Relaxed structures: Sr2GeI6

In Sr2GeI6, every Sr atom was replaced by Ca or Ba. Each began in the structure of Sr2GeI6, and the atoms and the lattice relaxed within its symmetry.

Sr2GeI6 (R-3m), relaxed in rVV10 (our DFT code):
{"group": "R-3m", "cell": {"a": 4.58, "c": 62.324}, "sites": [["Ge", "3a", 0, 0, 0], ["I", "6c", 0, 0, 0.0786], ["I", "6c", 0, 0, 0.1929], ["I", "6c", 0, 0, 0.3068], ["Sr", "6c", 0, 0, 0.4429]]}

Sr2GeI6 (R-3m), relaxed in optPBE-vdW (VASP):
{"group": "R-3m", "cell": {"a": 4.621, "c": 64.146}, "sites": [["Ge", "3a", 0, 0, 0], ["I", "6c", 0, 0, 0.0796], ["I", "6c", 0, 0, 0.1939], ["I", "6c", 0, 0, 0.3078], ["Sr", "6c", 0, 0, 0.4429]]}

Sr2GeI6 (R-3m), relaxed in LDA (VASP):
{"group": "R-3m", "cell": {"a": 4.446, "c": 61.091}, "sites": [["Ge", "3a", 0, 0, 0], ["I", "6c", 0, 0, 0.0782], ["I", "6c", 0, 0, 0.193], ["I", "6c", 0, 0, 0.3073], ["Sr", "6c", 0, 0, 0.4426]]}

Sr2GeI6 (R-3m), relaxed in HSE06+D3(BJ) (our DFT code):
{"group": "R-3m", "cell": {"a": 4.484, "c": 61.4}, "sites": [["Ge", "3a", 0, 0, 0], ["I", "6c", 0, 0, 0.0784], ["I", "6c", 0, 0, 0.1928], ["I", "6c", 0, 0, 0.3074], ["Sr", "6c", 0, 0, 0.4428]]}

Sr2GeI6 (R-3m), relaxed in optB88-vdW (SIESTA):
{"group": "R-3m", "cell": {"a": 4.529, "c": 61.856}, "sites": [["Ge", "3a", 0, 0, 0], ["I", "6c", 0, 0, 0.0783], ["I", "6c", 0, 0, 0.1924], ["I", "6c", 0, 0, 0.3063], ["Sr", "6c", 0, 0, 0.4429]]}

Ca2GeI6 (R-3m), relaxed in rVV10 (our DFT code):
{"group": "R-3m", "cell": {"a": 4.416, "c": 62.16}, "sites": [["Ca", "6c", 0, 0, 0.4438], ["Ge", "3a", 0, 0, 0], ["I", "6c", 0, 0, 0.0811], ["I", "6c", 0, 0, 0.1935], ["I", "6c", 0, 0, 0.3054]]}

Ca2GeI6 (R-3m), relaxed in LDA (VASP):
{"group": "R-3m", "cell": {"a": 4.28, "c": 60.88}, "sites": [["Ca", "6c", 0, 0, 0.4437], ["Ge", "3a", 0, 0, 0], ["I", "6c", 0, 0, 0.0809], ["I", "6c", 0, 0, 0.1935], ["I", "6c", 0, 0, 0.3059]]}

Ca2GeI6 (R-3m), relaxed in HSE06+D3(BJ) (our DFT code):
{"group": "R-3m", "cell": {"a": 4.321, "c": 61.219}, "sites": [["Ca", "6c", 0, 0, 0.4437], ["Ge", "3a", 0, 0, 0], ["I", "6c", 0, 0, 0.0808], ["I", "6c", 0, 0, 0.1933], ["I", "6c", 0, 0, 0.306]]}

Ba2GeI6 (R-3m), unstable to distortion according to a learned potential, relaxed in rVV10 (our DFT code):
{"group": "R-3m", "cell": {"a": 4.778, "c": 62.118}, "sites": [["Ba", "6c", 0, 0, 0.4418], ["Ge", "3a", 0, 0, 0], ["I", "6c", 0, 0, 0.0758], ["I", "6c", 0, 0, 0.1923], ["I", "6c", 0, 0, 0.3083]]}

Ba2GeI6 (R-3m), unstable to distortion according to a learned potential, relaxed in optPBE-vdW (VASP):
{"group": "R-3m", "cell": {"a": 4.818, "c": 63.995}, "sites": [["Ba", "6c", 0, 0, 0.4418], ["Ge", "3a", 0, 0, 0], ["I", "6c", 0, 0, 0.0771], ["I", "6c", 0, 0, 0.1934], ["I", "6c", 0, 0, 0.3092]]}

Ba2GeI6 (R-3m), unstable to distortion according to a learned potential, relaxed in LDA (VASP):
{"group": "R-3m", "cell": {"a": 4.644, "c": 60.834}, "sites": [["Ba", "6c", 0, 0, 0.4415], ["Ge", "3a", 0, 0, 0], ["I", "6c", 0, 0, 0.0754], ["I", "6c", 0, 0, 0.1925], ["I", "6c", 0, 0, 0.3089]]}

Ba2GeI6 (R-3m), unstable to distortion according to a learned potential, relaxed in HSE06+D3(BJ) (our DFT code):
{"group": "R-3m", "cell": {"a": 4.687, "c": 61.225}, "sites": [["Ba", "6c", 0, 0, 0.4417], ["Ge", "3a", 0, 0, 0], ["I", "6c", 0, 0, 0.0757], ["I", "6c", 0, 0, 0.1923], ["I", "6c", 0, 0, 0.3089]]}

Ba2GeI6 (R-3m), unstable to distortion according to a learned potential, relaxed in optB88-vdW (SIESTA):
{"group": "R-3m", "cell": {"a": 4.712, "c": 61.634}, "sites": [["Ba", "6c", 0, 0, 0.4419], ["Ge", "3a", 0, 0, 0], ["I", "6c", 0, 0, 0.0755], ["I", "6c", 0, 0, 0.1917], ["I", "6c", 0, 0, 0.3077]]}

Ca2GeI6 (R-3m), held on the lattice of Sr2GeI6, relaxed in r2SCAN+D3(BJ) (our DFT code):
{"group": "R-3m", "cell": {"a": 4.559, "c": 63.335}, "sites": [["Ca", "6c", 0, 0, 0.4437], ["Ge", "3a", 0, 0, 0], ["I", "6c", 0, 0, 0.0829], ["I", "6c", 0, 0, 0.1954], ["I", "6c", 0, 0, 0.3079]]}

Ca2GeI6 (R-3m), held on the lattice of Sr2GeI6, relaxed in rVV10 (our DFT code):
{"group": "R-3m", "cell": {"a": 4.58, "c": 62.325}, "sites": [["Ca", "6c", 0, 0, 0.4437], ["Ge", "3a", 0, 0, 0], ["I", "6c", 0, 0, 0.0821], ["I", "6c", 0, 0, 0.1946], ["I", "6c", 0, 0, 0.3065]]}

Ca2GeI6 (R-3m), held on the lattice of Sr2GeI6, relaxed in LDA (VASP):
{"group": "R-3m", "cell": {"a": 4.446, "c": 61.094}, "sites": [["Ca", "6c", 0, 0, 0.4435], ["Ge", "3a", 0, 0, 0], ["I", "6c", 0, 0, 0.082], ["I", "6c", 0, 0, 0.1949], ["I", "6c", 0, 0, 0.3071]]}

Ca2GeI6 (R-3m), held on the lattice of Sr2GeI6, relaxed in HSE06+D3(BJ) (our DFT code):
{"group": "R-3m", "cell": {"a": 4.484, "c": 61.414}, "sites": [["Ca", "6c", 0, 0, 0.4438], ["Ge", "3a", 0, 0, 0], ["I", "6c", 0, 0, 0.0819], ["I", "6c", 0, 0, 0.1944], ["I", "6c", 0, 0, 0.3071]]}
